Relaxed structures: F-43m CdS(110) on P-4m2 HgCdTe2(100) [zincblende (110)]

4 cells of CdS(110) on 3 of HgCdTe2(100), with [1-10] along [011]; the film is strained by −3.2% and −3.7% in the plane and +3.9% along its normal. The learned potential PET-MAD placed the film on the substrate, for up to three pairs of terminations. DFT then relaxed up to 6 Å on each side of the interface, with the rest of the substrate held and the rest of the film rigid, and the same atoms of each slab alone.

The strained slab of F-43m CdS(110) alone (44 Cd and 44 S atoms), relaxed in r2SCAN+rVV10:
88
Lattice="4.6089 6.5552 0 -9.2178 6.5552 0 0 0 35.84" pbc="T T F"
S -0.498 0.362 6.989
S -5.105 3.641 6.987
S 1.808 3.642 6.989
S -2.801 6.92 6.988
Cd -0.345 2.703 7.673
Cd -4.953 5.982 7.673
Cd 1.958 5.981 7.671
Cd -2.649 9.26 7.672
Cd -4.156 2.962 9.2
Cd -8.764 6.24 9.2
Cd -1.851 6.24 9.2
Cd -6.46 9.518 9.2
S -1.767 3.731 9.398
S -6.375 7.009 9.398
S 0.537 7.008 9.397
S -4.071 10.286 9.397
S -0.577 0.425 11.431
S -5.186 3.703 11.431
S 1.727 3.703 11.431
S -2.882 6.981 11.431
Cd -0.664 2.934 11.519
Cd -5.273 6.212 11.519
Cd 1.64 6.212 11.519
Cd -2.968 9.49 11.519
Cd -4.161 2.963 13.617
S -1.77 3.731 13.615
Cd -8.77 6.241 13.617
Cd -1.857 6.241 13.617
S -6.379 7.009 13.615
S 0.534 7.009 13.615
Cd -6.466 9.519 13.617
S -4.074 10.286 13.615
S -0.618 0.453 15.768
Cd -0.704 2.963 15.769
S -5.227 3.731 15.768
S 1.687 3.731 15.768
Cd -5.313 6.241 15.769
Cd 1.6 6.241 15.769
S -2.922 7.009 15.768
Cd -3.009 9.519 15.769
Cd -4.161 2.963 17.922
S -1.77 3.731 17.92
Cd -8.77 6.241 17.922
Cd -1.857 6.241 17.922
S -6.379 7.009 17.92
S 0.534 7.009 17.92
Cd -6.466 9.519 17.922
S -4.074 10.286 17.92
S -0.618 0.453 20.073
Cd -0.704 2.963 20.074
S -5.227 3.731 20.073
S 1.687 3.731 20.073
Cd -5.313 6.241 20.074
Cd 1.6 6.241 20.074
S -2.922 7.009 20.073
Cd -3.009 9.519 20.074
Cd -4.161 2.963 22.227
S -1.77 3.731 22.225
Cd -8.77 6.241 22.227
Cd -1.857 6.241 22.227
S -6.379 7.009 22.225
S 0.534 7.009 22.225
Cd -6.466 9.519 22.227
S -4.074 10.286 22.225
Cd -0.664 2.934 24.322
Cd -5.273 6.212 24.322
Cd 1.641 6.212 24.322
Cd -2.968 9.49 24.322
S -0.577 0.425 24.413
S -5.186 3.703 24.413
S 1.727 3.703 24.413
S -2.882 6.981 24.413
S -1.766 3.73 26.443
S -6.375 7.008 26.443
S 0.538 7.008 26.443
S -4.07 10.286 26.443
Cd -4.154 2.962 26.642
Cd -8.763 6.239 26.642
Cd -1.85 6.239 26.642
Cd -6.458 9.517 26.642
Cd -0.344 2.703 28.169
Cd -4.953 5.981 28.169
Cd 1.961 5.981 28.169
Cd -2.648 9.258 28.169
S -0.496 0.363 28.853
S -5.105 3.64 28.853
S 1.808 3.64 28.853
S -2.8 6.918 28.853

The interface (59 Cd, 15 Hg, 44 S and 30 Te atoms), relaxed in r2SCAN+rVV10:
148
Lattice="4.6089 6.5552 0 -9.2178 6.5552 0 0 0 60.48" pbc="T T F"
Te 0.003 1.511 7.721
Te -4.606 8.066 7.721
Te 0.003 8.066 7.721
Cd -2.301 2.846 8.541
Cd -6.91 9.401 8.541
Cd -2.301 9.401 8.541
Hg 0.003 0.12 10.144
Hg -4.606 6.675 10.144
Hg 0.003 6.675 10.144
Te -6.912 4.975 10.312
Te -2.304 4.975 10.312
Te 2.305 4.975 10.312
Te 0 1.646 12.566
Cd -2.304 3.278 12.566
Cd 2.304 3.278 12.566
Te -4.609 8.201 12.566
Te 0 8.201 12.566
Cd -2.304 9.833 12.566
Hg 0 0 14.87
Te -2.304 4.909 14.87
Te 2.304 4.909 14.87
Hg -4.609 6.555 14.87
Hg 0 6.555 14.87
Te -2.304 11.464 14.87
Te 0 1.646 17.175
Cd -2.304 3.278 17.175
Cd 2.304 3.278 17.175
Te -4.609 8.201 17.175
Te 0 8.201 17.175
Cd -2.304 9.833 17.175
Hg 0 0 19.479
Te -2.304 4.909 19.479
Te 2.304 4.909 19.479
Hg -4.609 6.555 19.479
Hg 0 6.555 19.479
Te -2.304 11.464 19.479
Te 0 1.646 21.784
Cd -2.304 3.278 21.784
Cd 2.304 3.278 21.784
Te -4.609 8.201 21.784
Te 0 8.201 21.784
Cd -2.304 9.833 21.784
Hg 0 0 24.088
Te -2.304 4.909 24.088
Te 2.304 4.909 24.088
Hg -4.609 6.555 24.088
Hg 0 6.555 24.088
Te -2.304 11.464 24.088
Te -0.063 1.815 26.253
Cd -2.542 3.173 26.275
Te -4.615 8.242 26.341
Cd -2.14 9.606 26.271
Cd 2.301 3.301 26.376
Te 0.006 7.902 26.577
Te -6.948 4.96 28.533
Te 2.804 5.126 28.453
Te -2.589 4.894 28.571
Hg 0.116 5.287 28.58
Hg -4.764 6.778 28.689
Hg 0.261 1.278 29.028
Cd -5.572 10.427 30.799
S -2.988 11.183 30.892
S 1.998 7.758 30.977
S -5.177 7.908 30.967
Cd -2.528 3.668 31.154
Cd -7.638 7.271 31.249
S -0.121 4.366 31.324
Cd -0.117 6.782 31.684
Cd -1.63 10.405 32.974
S -3.868 4.609 33.101
Cd -4.076 7.122 33.09
S 3.206 4.581 33.219
Cd 2.961 7.117 33.193
S -1.676 7.905 33.211
S 0.74 1.271 33.508
Cd 0.846 3.767 33.537
Cd -2.873 3.829 35.311
S -4.964 7.847 35.349
S -2.6 11.032 35.279
Cd -0.543 7.159 35.356
S 1.864 7.868 35.365
Cd -5.02 10.364 35.403
S -0.486 4.645 35.457
Cd -7.294 6.954 35.516
S 0.746 1.308 37.523
Cd 0.66 3.817 37.524
S -3.862 4.585 37.523
S 3.051 4.585 37.523
Cd -3.949 7.095 37.524
Cd 2.964 7.095 37.524
S -1.558 7.863 37.523
Cd -1.645 10.373 37.524
Cd -2.797 3.817 39.677
S -0.406 4.585 39.675
Cd -7.406 7.095 39.677
Cd -0.492 7.095 39.677
S -5.015 7.863 39.675
S 1.899 7.863 39.675
Cd -5.101 10.373 39.677
S -2.71 11.14 39.675
S 0.746 1.308 41.828
Cd 0.66 3.817 41.829
S -3.862 4.585 41.828
S 3.051 4.585 41.828
Cd -3.949 7.095 41.829
Cd 2.964 7.095 41.829
S -1.558 7.863 41.828
Cd -1.645 10.373 41.829
Cd -2.797 3.817 43.982
S -0.406 4.585 43.98
Cd -7.406 7.095 43.982
Cd -0.492 7.095 43.982
S -5.015 7.863 43.98
S 1.899 7.863 43.98
Cd -5.101 10.373 43.982
S -2.71 11.14 43.98
S 0.746 1.308 46.133
Cd 0.66 3.817 46.135
S -3.862 4.585 46.133
S 3.051 4.585 46.133
Cd -3.949 7.095 46.135
Cd 2.964 7.095 46.135
S -1.558 7.863 46.133
Cd -1.645 10.373 46.135
Cd -2.756 3.788 48.229
Cd -7.365 7.066 48.229
Cd -0.452 7.066 48.229
Cd -5.061 10.344 48.229
S -0.365 4.557 48.321
S -4.974 7.835 48.321
S 1.939 7.835 48.321
S -2.67 11.112 48.321
S 0.75 1.307 50.351
S -3.858 4.584 50.351
S 3.055 4.584 50.351
S -1.554 7.862 50.351
Cd 0.667 3.816 50.55
Cd -3.942 7.093 50.55
Cd 2.971 7.093 50.55
Cd -1.637 10.371 50.55
Cd -2.436 3.557 52.077
Cd -7.045 6.835 52.077
Cd -0.132 6.835 52.077
Cd -4.741 10.112 52.077
S -0.284 4.495 52.761
S -4.893 7.772 52.761
S 2.02 7.772 52.761
S -2.588 11.05 52.761
